Relaxed structures: amorphous SiO2/HfO2 with an oxide layer of 50% Dy and 50% Te

Each slab has the added oxide between SiO2 below and HfO2 above. Learned potentials melted, quenched and relaxed it. DFT then relaxed only its middle, for up to 12 steps.

A slab (Dy4Hf24O110Si24Te4), relaxed in r2SCAN:
166
Lattice="10.5 0 0 0 10.5 0 0 0 30" pbc="T T F"
O 3.967 4.629 5.303
O 3.258 1.998 5.538
O 1.226 3.705 5.594
O 4.621 7.228 5.636
Si 2.859 3.557 5.897
O 6.643 5.344 5.965
Si 5.016 5.669 6.05
O 9.304 4.615 6.346
O 6.356 9.007 6.3
O 9.648 1.973 6.366
O 8.404 7.239 6.404
O 3.869 9.921 6.354
O 8.76 9.915 6.527
Si 10.417 3.417 6.576
Si 4.815 8.59 6.569
Si 8.084 5.656 6.73
Si 3.644 0.997 6.785
Si 7.81 8.662 6.932
Si 8.967 0.831 7.315
O 5.014 1.647 7.373
O 2.965 3.715 7.509
O 4.716 5.544 7.627
O 2.458 1.23 7.927
O 7.546 1.38 7.873
O 0.539 3.223 8.095
O 4.599 8.04 8.099
O 2.336 6.853 8.283
O 8.011 5.58 8.359
Si 6.07 1.26 8.52
Si 2.073 2.758 8.461
Si 3.93 6.607 8.525
O 9.85 0.458 8.609
O 7.625 8.585 8.565
O 5.637 10.237 8.889
O 10.43 6.488 9.083
O 0.984 8.976 9.175
Si 1.236 7.405 9.362
Si 9.046 5.812 9.572
O 5.961 2.273 9.737
Si 6.521 9.131 9.666
Si 0.264 10.288 9.787
O 2.571 3.322 9.897
O 3.987 5.794 9.94
O 9.32 4.404 10.371
O 1.195 0.868 10.581
O 8.264 6.762 10.627
O 5.599 8.165 10.6
Si 3.462 4.43 10.69
O 7.386 9.952 10.756
O 1.655 7.306 10.912
O 9.9 9.639 11.005
Si 5.83 2.608 11.313
O 4.688 3.749 11.443
O 7.183 3.428 11.705
Si 8.661 3.974 11.786
Si 8.538 9.616 11.796
O 2.543 5.088 11.867
Si 1.723 1.041 12.188
O 5.596 1.366 12.233
Si 2.34 6.709 12.239
Si 7.926 6.69 12.21
Si 5.327 7.827 12.194
O 3.808 7.362 12.447
O 6.346 6.566 12.511
O 2.087 2.543 12.607
O 9.529 2.829 12.551
O 8.355 8.223 12.647
O 2.828 10.468 12.571
O 8.675 5.332 12.731
O 8.383 0.256 12.98
O 0.405 0.723 13.166
O 5.731 8.993 13.238
Si 9.496 1.403 13.377
O 1.447 6.504 13.533
Dy 4.55 0.374 13.78
Dy 1.513 4.273 13.764
O 9.953 9.076 14.719
Dy 7.501 9.179 14.789
O 9.07 1.797 14.905
O 5.075 2.307 14.886
O 10.299 4.315 15.125
O 8.191 7.002 15.114
Te 4.878 4.123 15.212
O 3.037 4.218 15.28
Te 8.636 3.631 15.438
O 5.943 10.323 15.671
Te 9.876 7.559 15.777
O 3.048 0.69 15.922
Te 1.324 0.035 16.299
O 1.856 8.799 16.771
Dy 5.003 1.206 17.04
O 5.322 3.735 16.983
O 8.891 8.714 16.985
O 8.824 3.255 17.202
O 1.04 0.208 18.213
O 6.479 2.023 18.621
O 3.991 10.266 18.628
O 3.637 2.417 18.796
O 3.639 4.957 18.835
O 0.32 5.089 18.77
O 7.088 10.053 18.784
O 7.088 7.533 18.893
O 3.778 7.729 18.852
O 0.226 8.002 18.942
Hf 2.103 8.947 18.938
O 0.326 2.585 18.956
O 7.257 4.667 18.981
Hf 8.745 8.813 19.009
Hf 5.391 3.779 19.118
Hf 9.162 3.855 19.15
Hf 1.992 3.828 19.274
Hf 5.469 8.917 19.294
O 9.169 0.003 20.083
Hf 7.157 1.074 20.235
Hf 0.347 1.1 20.268
Hf 3.759 1.082 20.341
Hf 0.257 6.47 20.344
Hf 7.217 6.196 20.404
Hf 3.698 6.339 20.37
O 2.018 10.396 20.45
O 5.421 5.205 20.615
O 9.073 5.261 20.62
O 8.817 2.478 20.658
O 1.941 5.204 20.722
O 2.011 7.73 20.745
O 5.466 10.407 20.702
O 2.039 2.464 20.83
O 5.422 2.492 20.815
O 8.908 7.735 20.779
O 5.434 7.691 20.87
O 0.206 1.327 22.463
O 3.711 1.327 22.468
O 7.207 1.329 22.466
O 0.209 6.576 22.464
O 3.71 6.577 22.466
O 7.204 6.578 22.468
O 0.21 3.852 22.659
O 3.711 3.854 22.659
O 7.205 3.855 22.661
O 0.208 9.104 22.659
O 3.711 9.104 22.66
O 7.207 9.105 22.658
Hf 1.961 2.738 22.947
Hf 8.957 2.738 22.948
Hf 1.959 7.989 22.945
Hf 5.459 7.987 22.949
Hf 8.958 7.989 22.948
Hf 5.458 2.737 22.951
Hf 0.209 0.076 24.048
Hf 0.21 5.324 24.047
Hf 3.711 0.073 24.051
Hf 7.209 0.074 24.05
Hf 3.71 5.324 24.05
Hf 7.207 5.323 24.052
O 1.955 1.369 24.421
O 5.462 1.368 24.426
O 8.961 1.368 24.423
O 1.956 6.618 24.417
O 5.458 6.617 24.424
O 8.96 6.615 24.418
O 1.962 4.176 24.474
O 5.457 4.173 24.482
O 8.958 4.174 24.474
O 1.961 9.428 24.472
O 5.46 9.425 24.477
O 8.958 9.426 24.474

A slab (Dy4Hf24O110Si24Te4), relaxed in r2SCAN:
166
Lattice="10.5 0 0 0 10.5 0 0 0 30" pbc="T T F"
O 2.502 4.258 5.217
O 5.231 5.897 5.439
O 10.445 3.09 5.635
Si 3.899 4.96 5.866
O 7.493 2.953 6.061
O 7.966 6.501 6.096
Si 1.437 3.488 6.23
O 4.702 3.563 6.194
Si 9.06 3.06 6.576
Si 6.396 6.218 6.583
O 0.376 6.528 6.609
O 3.147 6.063 6.839
O 2.119 2.193 6.894
Si 6.14 3.351 6.943
Si 9.309 6.097 6.979
O 9.16 4.525 7.22
O 5.918 7.503 7.439
O 6.425 4.864 7.52
Si 1.668 5.991 7.529
O 9.197 1.808 7.609
O 1.319 4.409 7.59
O 5.834 2.175 8.013
O 5.696 10.062 8.177
O 3.481 0.656 8.259
Si 2.323 1.757 8.446
O 9.209 6.753 8.427
Si 6.169 8.598 8.598
Si 5.029 0.92 8.677
O 7.749 8.847 8.79
O 0.892 1.212 8.968
O 1.892 6.64 9.009
Si 9.854 1.72 9.091
O 2.953 2.937 9.365
Si 8.885 7.909 9.464
O 9.867 3.179 9.773
O 5.356 7.977 9.836
O 10.16 8.822 9.889
O 9.154 0.686 10.131
O 5.166 1.023 10.309
Si 1.695 6.191 10.552
Si 2.909 3.603 10.85
O 2.966 5.21 10.829
O 0.31 5.381 10.777
O 8.311 7.317 10.875
Si 9.952 10.035 10.967
Si 0.012 3.816 11.112
Si 5.391 7.944 11.431
O 1.473 3.163 11.471
O 0.798 0.126 11.575
O 1.714 7.402 11.613
Si 4.585 1.496 11.735
O 4.187 3.06 11.665
O 6.547 8.985 11.935
O 5.753 6.472 12.014
O 4.014 8.516 11.991
O 3.251 0.688 12.155
Si 7.989 8.257 12.168
O 9.097 9.43 12.238
O 9.55 3.526 12.332
Si 1.801 0.332 12.82
Si 2.697 7.976 12.758
O 5.62 1.25 12.99
O 7.486 4.752 13.201
Si 6.63 6.077 13.345
O 7.732 7.318 13.471
O 2.05 9.308 13.454
Si 8.768 3.875 13.704
O 3.174 6.943 13.856
O 1.345 1.33 13.95
Te 5.027 0.141 14.423
O 3.256 4.374 14.393
O 8.306 2.639 14.547
O 9.904 4.759 14.561
O 5.544 5.999 14.562
Si 3.858 5.802 14.797
O 0.621 7.251 15.096
O 3.831 1.302 15.267
Dy 2.139 2.841 15.277
O 6.209 0.574 15.773
Te 0.902 8.884 15.846
Te 8.198 8.907 16.086
O 7.901 5.779 16.212
O 8.824 0.108 16.385
Te 9.714 5.424 16.373
O 3.813 6.104 16.355
Dy 8.097 2.098 16.588
O 2.504 8.785 16.72
O 9.768 3.587 17.044
O 6.68 8.477 17.114
O 3.038 2.705 17.248
Dy 5.766 6.228 17.182
O 9.739 8.319 17.16
Hf 4.722 1.549 17.323
O 6.186 2.86 17.289
O 4.827 10.402 18.529
O 5.076 4.936 18.774
O 1.105 4.668 18.933
O 4.87 7.524 18.878
O 0.949 9.968 18.929
O 8.208 2.161 18.965
O 8.139 4.694 19.013
O 1.007 7.383 19.037
Dy 2.823 8.7 18.987
O 8.18 9.938 19.028
O 1.047 2.172 19.095
O 8.088 7.418 19.129
O 4.611 2.368 19.23
Hf 2.693 3.387 19.252
Hf 6.501 8.786 19.335
Hf 6.478 3.537 19.411
Hf 9.905 3.509 19.358
Hf 9.886 8.717 19.401
Hf 1.12 0.752 20.54
O 3.025 4.933 20.541
Hf 1.212 6.084 20.517
Hf 4.7 6.155 20.512
Hf 4.612 0.842 20.599
Hf 8.172 0.827 20.56
Hf 8.171 6.062 20.606
O 2.959 10.23 20.584
O 9.932 4.942 20.797
O 6.314 10.213 20.754
O 6.407 4.952 20.902
O 2.95 7.413 20.934
O 9.876 10.168 20.893
O 2.82 2.231 20.991
O 6.467 2.223 20.998
O 9.838 2.217 20.997
O 6.374 7.519 21.007
O 9.89 7.456 21.035
O 1.146 1.066 22.675
O 4.644 1.066 22.676
O 8.146 1.069 22.674
O 1.147 6.317 22.677
O 4.645 6.317 22.678
O 8.149 6.318 22.677
O 1.152 3.594 22.872
O 4.65 3.593 22.871
O 8.151 3.595 22.869
O 1.15 8.842 22.871
O 4.649 8.842 22.872
O 8.15 8.844 22.869
Hf 2.9 2.478 23.161
Hf 6.401 2.479 23.159
Hf 9.9 2.48 23.159
Hf 2.899 7.729 23.163
Hf 6.399 7.73 23.16
Hf 9.899 7.73 23.162
Hf 1.152 5.065 24.262
Hf 4.652 5.063 24.262
Hf 8.152 5.064 24.261
Hf 1.15 10.315 24.259
Hf 4.651 10.315 24.26
Hf 8.151 10.316 24.258
O 2.896 1.108 24.634
O 6.397 1.109 24.63
O 9.897 1.109 24.631
O 2.897 6.358 24.637
O 6.398 6.359 24.633
O 9.9 6.359 24.635
O 2.903 3.916 24.686
O 6.403 3.918 24.685
O 9.901 3.918 24.685
O 2.901 9.167 24.685
O 6.402 9.168 24.684
O 9.9 9.168 24.685

A slab (Dy4Hf24O110Si24Te4), relaxed in r2SCAN:
166
Lattice="10.5 0 0 0 10.5 0 0 0 30" pbc="T T F"
O 4.016 4.548 5.459
O 9.2 5.596 5.531
O 5.059 8.904 5.54
O 1.372 5.433 5.579
O 3.246 7.139 5.639
O 6.581 5.103 5.665
O 7.426 7.683 5.705
O 5.934 2.507 5.823
O 7.062 10.428 5.777
O 8.515 2.015 5.926
O 2.529 9.743 5.918
Si 2.9 5.617 6.047
O 0.161 3.307 6.099
Si 5.436 4.038 6.131
Si 7.759 6.128 6.114
O 0.315 0.647 6.229
Si 3.629 8.592 6.211
Si 6.535 8.962 6.206
Si 0.003 4.905 6.252
Si 7.073 1.446 6.357
Si 9.963 1.967 6.629
Si 1.467 10.311 7.002
O 5.168 4.098 7.746
O 2.956 5.472 7.672
O 7.894 6.068 7.725
O 0.84 8.974 7.721
O 3.792 8.636 7.847
O 6.391 8.9 7.845
O 10.377 5.223 7.851
O 7.075 1.338 7.975
O 2.117 0.875 8.076
O 9.82 1.981 8.249
O 5.305 6.587 8.206
Si 4.356 5.309 8.47
O 4.625 1.343 8.555
Si 5.158 8.145 8.588
Si 9.157 5.873 8.704
Si 3.199 1.04 9.243
Si 10.453 8.797 9.178
Si 6.113 1.433 9.255
O 9.732 7.293 9.292
O 9.26 9.882 9.473
Si 9.557 2.961 9.551
O 8.786 4.465 9.553
O 4.011 4.915 9.955
O 3.338 10.146 10.028
O 6.771 0.242 10.169
O 6.184 2.759 10.178
O 0.465 3.431 10.173
O 5.209 8.083 10.204
O 2.747 2.184 10.288
O 0.986 9.021 10.418
Si 8.367 0.285 10.541
O 8.826 1.872 10.514
Si 2.398 9.418 11.114
Si 1.626 2.961 11.164
Si 3.847 4.746 11.541
O 3.069 8.074 11.639
Si 4.635 7.664 11.686
Si 6.237 3.149 11.763
O 2.299 4.297 11.829
O 7.066 4.587 11.943
O 8.545 10.233 12.041
O 4.448 6.108 12.124
O 4.701 3.537 12.156
O 0.929 2.004 12.268
O 2.469 10.429 12.374
Te 8.711 5.364 12.514
O 6.719 2.088 12.811
O 5.568 8.33 12.79
Si 1.353 0.721 13.213
O 0.224 10.075 13.419
Si 9.118 10.383 13.56
O 9.157 4.033 13.708
O 8.009 6.599 13.674
O 9.13 1.325 14.277
Hf 6.518 7.885 14.447
O 8.408 9.23 14.485
O 1.84 1.418 14.576
Dy 7.504 2.814 14.692
O 5.481 6.406 15.093
Te 4.092 1.603 15.242
Dy 0.144 2.833 15.346
O 0.47 4.969 15.547
O 5.842 9.324 15.61
O 5.978 1.65 15.76
Te 1.479 6.502 15.777
O 6.619 4.207 16.215
O 3.649 3.071 16.284
O 2.945 5.609 16.477
O 8.803 2.712 16.592
Te 9.251 9.07 16.563
Hf 4.954 5.399 16.694
O 3.953 0.575 16.864
O 8.208 0.113 16.968
Hf 6.09 0.065 17.071
O 0.905 1.853 17.105
O 7.888 7.891 17.07
O 0.668 7.22 17.325
O 4.908 7.097 17.651
Hf 7.372 3.408 17.932
Hf 2.648 1.932 18.197
Dy 9.792 1.44 18.432
O 6.794 1.626 18.627
O 5.852 4.607 18.604
O 9.669 9.302 18.562
O 2.595 3.718 18.827
O 5.901 9.427 18.76
O 9.148 3.599 19.003
O 2.483 8.736 19.069
Hf 0.579 7.871 19.34
Hf 4.381 7.913 19.336
Hf 7.698 8.241 19.356
O 1.233 1.052 19.489
O 3.815 1 19.612
O 9.114 6.866 19.752
O 0.951 6.065 20.015
O 6.26 7.081 20.083
O 3.827 6.242 20.235
Dy 5.839 0.417 20.484
Hf 2.43 4.743 20.496
Hf 9.542 4.952 20.472
Hf 5.732 5.168 20.544
Hf 2.387 10.254 20.532
O 7.58 9.448 20.856
O 7.588 4.336 20.958
O 0.77 9.039 20.976
O 4.229 9.298 20.998
O 0.632 3.825 21.053
O 4.248 3.861 21.062
O 2.409 5.201 22.654
O 5.911 5.202 22.654
O 9.409 5.201 22.653
O 2.408 10.453 22.666
O 5.911 10.452 22.664
O 9.408 10.453 22.669
O 2.409 2.672 22.853
O 5.907 2.673 22.854
O 9.408 2.674 22.855
O 2.409 7.927 22.858
O 5.908 7.926 22.857
O 9.409 7.926 22.859
Hf 0.659 3.787 23.135
Hf 4.158 3.786 23.137
Hf 7.657 3.788 23.136
Hf 4.16 9.039 23.148
Hf 7.659 9.04 23.149
Hf 0.659 9.04 23.151
Hf 2.409 1.204 24.248
Hf 5.908 1.201 24.247
Hf 9.407 1.205 24.249
Hf 2.408 6.448 24.24
Hf 5.908 6.449 24.24
Hf 9.408 6.447 24.24
O 0.658 5.153 24.61
O 4.16 5.152 24.611
O 7.661 5.154 24.61
O 0.66 10.407 24.625
O 4.163 10.405 24.622
O 7.657 10.406 24.625
O 0.659 2.349 24.665
O 4.157 2.347 24.668
O 7.656 2.349 24.666
O 0.659 7.593 24.669
O 4.157 7.593 24.67
O 7.656 7.593 24.669

A slab (Dy4Hf24O110Si24Te4), relaxed in r2SCAN:
166
Lattice="10.5 0 0 0 10.5 0 0 0 30" pbc="T T F"
O 6.726 3.791 5.327
O 4.233 2.712 5.396
O 1.91 1.123 5.786
O 9.252 4.657 5.823
Si 5.255 3.833 6.012
O 4.84 5.424 5.99
O 0.233 6.815 6.14
O 0.331 9.541 6.162
Si 3.357 1.663 6.313
Si 7.985 3.82 6.355
O 4.16 0.255 6.541
O 8.543 8.26 6.615
O 8.288 2.269 6.673
Si 10.364 5.351 6.778
Si 10.164 8.204 6.775
Si 1.011 0.326 6.888
O 1.026 4.237 6.921
O 6.202 9.382 7.014
O 4.175 7.852 7.147
Si 4.406 6.244 7.356
Si 4.647 9.438 7.394
O 10.489 1.35 7.593
O 2.946 2.609 7.594
O 5.408 3.419 7.608
O 7.623 4.59 7.745
O 3.037 5.492 7.747
Si 7.622 9.087 7.668
Si 8.918 1.454 7.911
Si 2.288 4.052 7.922
O 8.337 10.475 8.005
O 1.908 10.267 8.112
O 9.9 5.67 8.31
O 10.433 8.205 8.389
Si 6.268 4.406 8.598
O 5.475 5.844 8.565
O 4.267 9.809 8.935
O 7.386 8.302 9.053
O 8.599 2.178 9.309
Si 10.288 6.881 9.316
O 2.012 3.978 9.521
Si 2.772 10.16 9.482
O 6.506 3.781 10.031
O 1.068 6.316 10.186
O 2.206 8.916 10.404
O 2.73 0.956 10.49
Si 7.751 2.846 10.525
O 9.241 7.182 10.481
Si 8.066 8.281 10.518
Si 1.671 4.929 10.778
O 8.702 9.741 10.829
O 8.786 3.857 11.269
O 5.664 9.85 11.259
O 10.14 1.577 11.431
O 7.293 1.752 11.549
O 7.107 7.634 11.668
O 0.759 4.046 11.781
O 2.928 5.263 11.795
Si 9.584 0.118 11.858
Si 9.99 3.097 12.035
Si 1.858 9.103 11.986
Si 3.136 1.071 12.088
Te 5.321 8.253 12.084
O 0.42 9.766 12.182
O 4.498 1.772 12.433
O 3.086 9.987 12.577
O 1.881 7.81 12.935
Dy 6.228 0.677 12.954
O 2.03 1.707 13.149
O 8.728 0.189 13.249
Si 2.949 5.189 13.418
O 9.661 2.923 13.61
O 5.798 8.873 13.777
O 4.203 6.161 13.919
O 9.932 7.537 13.863
O 3.294 3.778 14.1
O 1.552 5.689 14.115
Si 1.042 7.241 14.203
Si 2.631 2.345 14.531
Hf 9.024 1.539 14.874
O 7.086 1.628 14.921
Te 8.733 8.696 14.857
O 3.712 1.49 15.397
Te 5.249 6.28 15.53
O 1.42 2.686 15.572
O 9.647 10.174 15.614
O 1.229 7.839 15.668
Te 8.94 4.83 15.829
O 9.116 3.016 16.281
O 4.88 4.647 16.344
Dy 5.569 2.375 16.395
O 0.149 5.367 16.411
O 8.951 7.679 16.434
O 4.132 7.422 16.459
Hf 1.627 3.956 17.114
Hf 0.24 7.658 17.448
O 5.338 0.7 17.518
O 8.11 5.12 17.458
Dy 3.343 0.364 17.581
O 3.136 2.828 17.909
O 1.952 8.687 18.046
O 2.63 5.536 18.128
O 0.418 3.311 18.45
Hf 3.599 7.463 18.459
O 5.773 3.057 18.601
O 10.106 9.207 18.716
O 5.128 6.112 18.836
O 4.459 9.197 18.772
O 0.155 6.225 18.873
Hf 4.22 4.264 19.009
Hf 9.204 4.471 19.162
O 2.258 0.495 19.571
O 8.344 2.862 19.791
O 7.333 8.249 19.981
O 7.408 0.387 20.053
Hf 1.311 9.322 20.095
O 8.136 5.674 20.184
Hf 5.746 9.625 20.227
Dy 1.259 2.329 20.258
Hf 6.55 2.344 20.307
O 2.426 7.547 20.257
Hf 8.886 9.501 20.284
O 2.664 4.201 20.386
Hf 1.418 5.785 20.416
Hf 6.383 6.33 20.431
O 10.351 0.486 20.801
O 5.407 4.315 20.789
O 5.048 0.914 20.859
O 10.487 4.352 20.852
O 5.044 7.829 20.946
O 10.269 8.058 20.939
O 1.125 2.562 22.495
O 6.374 2.565 22.494
O 1.122 6.053 22.496
O 6.373 6.055 22.496
O 1.12 9.553 22.492
O 6.37 9.558 22.491
O 3.847 2.555 22.695
O 9.095 2.556 22.689
O 3.844 6.053 22.695
O 9.095 6.055 22.692
O 3.842 9.551 22.689
O 9.094 9.557 22.683
Hf 4.956 0.803 22.976
Hf 10.208 0.806 22.974
Hf 4.961 4.305 22.982
Hf 10.211 4.306 22.979
Hf 4.956 7.803 22.978
Hf 10.207 7.805 22.975
Hf 2.372 2.552 24.082
Hf 7.622 2.554 24.078
Hf 2.371 6.05 24.083
Hf 7.622 6.055 24.081
Hf 2.37 9.549 24.079
Hf 7.622 9.555 24.074
O 1.074 0.807 24.448
O 6.325 0.809 24.448
O 6.326 7.81 24.449
O 3.515 0.797 24.501
O 8.767 0.803 24.499
O 1.077 4.305 24.456
O 3.52 4.301 24.508
O 6.328 4.308 24.457
O 8.77 4.304 24.502
O 1.074 7.802 24.451
O 3.515 7.802 24.506
O 8.767 7.808 24.5

A slab (Dy4Hf24O110Si24Te4), relaxed in r2SCAN:
166
Lattice="10.5 0 0 0 10.5 0 0 0 30" pbc="T T F"
O 2.177 1.953 5.137
O 4.917 3.121 5.399
O 10.025 1.533 5.555
O 7.594 2.522 5.651
O 1.139 9.95 5.657
O 7.888 10.375 5.784
Si 1.027 1.058 5.915
Si 3.613 2.255 5.91
O 4.228 0.771 6.084
Si 8.544 1.323 6.199
Si 6.32 3.353 6.236
O 6.665 4.953 6.243
O 7.317 7.693 6.181
O 0.892 7.412 6.395
O 9.104 5.886 6.516
O 3.289 8.769 6.535
O 0.946 4.78 6.738
Si 1.653 8.799 6.704
Si 7.544 6.204 6.823
Si 7.343 9.203 6.784
Si 0.102 6.146 7.045
Si 4.272 9.977 7.053
O 3.107 3.1 7.21
O 5.803 9.532 7.176
O 1.308 1.248 7.52
O 6.145 2.661 7.714
Si 2.081 4.221 7.745
O 8.712 1.345 7.844
O 3.034 5.487 8.101
O 8.376 9.32 8.064
O 1.35 9.315 8.245
O 3.615 0.023 8.438
O 7.179 6.339 8.402
Si 2.012 0.276 8.632
O 10.498 6.438 8.625
Si 8.544 0.18 8.968
O 1.204 3.67 9.002
Si 5.799 3.203 9.245
O 5.186 4.712 9.275
Si 3.775 5.442 9.571
O 6.441 8.319 9.772
O 7.195 0.295 9.887
O 4.619 2.304 9.916
Si 7.322 6.941 9.924
O 1.771 0.926 10.031
O 9.702 0.041 10.111
O 7.106 3.107 10.237
Si 10.401 6.72 10.193
O 3.719 6.87 10.38
O 8.885 7.242 10.387
Si 1.321 4.158 10.54
O 2.898 4.54 10.605
Si 6.269 9.659 10.639
O 4.787 10.301 10.633
O 1.119 7.692 10.736
O 0.199 5.266 10.883
O 6.636 6.163 11.14
Si 4.639 1.298 11.177
Si 1.719 1.476 11.513
Si 2.555 7.383 11.486
O 1.125 2.957 11.595
Si 9.616 0.273 11.74
Si 7.313 2.489 11.74
O 8.643 1.564 11.925
O 3.244 1.319 12.054
O 5.922 1.687 12.103
O 6.461 9.265 12.183
O 0.669 0.531 12.308
O 3.342 8.511 12.321
O 2.191 6.207 12.56
Dy 5.639 7.248 12.635
O 9.145 9.538 12.646
O 7.491 3.62 12.873
O 7.341 7.767 13.941
Dy 2.73 9.885 14.007
O 4.299 6.072 14.172
Te 7.888 9.554 14.208
Si 7.154 3.748 14.451
Te 2.386 6.039 14.497
O 3.26 1.449 14.64
O 5.584 3.264 14.724
O 6.941 5.329 14.817
O 1.827 7.825 14.764
O 9.288 8.821 15.277
O 8.198 3.003 15.426
O 1.073 10.432 15.419
O 4.075 9.293 15.544
Te 4.454 1.91 15.959
Hf 5.062 5.058 15.951
Dy 7.984 7.035 15.976
O 6.899 9.068 16.177
O 3.684 3.579 16.35
O 3.247 6.131 16.448
Dy 0.576 8.486 16.478
O 10.028 6.485 16.59
Te 1.079 1.348 16.697
O 5.974 6.687 16.955
Hf 5.166 8.769 17.008
O 6.408 4.121 17.198
O 2.972 1.204 17.43
Hf 7.985 2.826 17.456
O 6.683 1.418 17.649
O 9.755 1.751 17.576
O 0.81 10.376 17.995
O 8.132 7.229 18.448
O 1.224 7.459 18.403
O 8.484 4.61 18.512
O 1.269 4.769 18.543
Hf 10.126 5.809 18.462
Hf 2.954 5.864 18.467
O 4.217 7.638 18.483
Hf 6.582 5.599 18.651
O 4.881 10.063 18.668
O 4.654 4.999 18.805
O 8.225 10.094 19.087
Hf 6.506 0.704 19.494
Hf 9.88 0.784 19.472
Hf 3.091 0.876 19.482
O 8.215 2.142 19.671
O 1.276 1.833 19.756
O 4.726 1.969 19.783
Hf 8.217 8.304 20.136
Hf 1.236 8.189 20.262
Hf 4.628 8.346 20.258
O 2.85 9.468 20.305
O 2.89 6.706 20.418
O 6.419 6.667 20.384
O 10.01 6.677 20.352
O 10.137 9.345 20.359
O 6.411 9.258 20.534
O 6.489 3.999 21.148
O 2.967 3.957 21.239
O 9.986 3.953 21.237
O 3.002 1.446 21.537
O 6.522 1.441 21.517
O 9.902 1.407 21.494
Hf 1.233 2.927 21.649
Hf 4.726 2.959 21.667
Hf 8.225 2.952 21.673
O 1.202 7.392 22.109
O 4.704 7.391 22.103
O 8.217 7.387 22.107
Hf 2.974 5.857 22.305
Hf 6.479 5.855 22.305
Hf 9.974 5.854 22.307
O 1.223 4.868 22.804
O 4.724 4.871 22.802
O 8.223 4.864 22.813
O 1.207 9.962 22.785
O 4.713 9.963 22.773
O 8.207 9.958 22.788
Hf 2.954 0.563 23.322
Hf 6.455 0.562 23.334
Hf 9.953 0.56 23.332
O 1.213 1.898 23.488
O 4.712 1.898 23.49
O 8.214 1.894 23.506
Hf 1.21 8.294 23.914
Hf 4.711 8.299 23.909
Hf 8.213 8.29 23.915
O 2.963 7.043 24.046
O 6.464 7.045 24.043
O 9.964 7.04 24.052
O 2.966 9.485 24.625
O 6.453 9.483 24.634
O 9.959 9.48 24.634
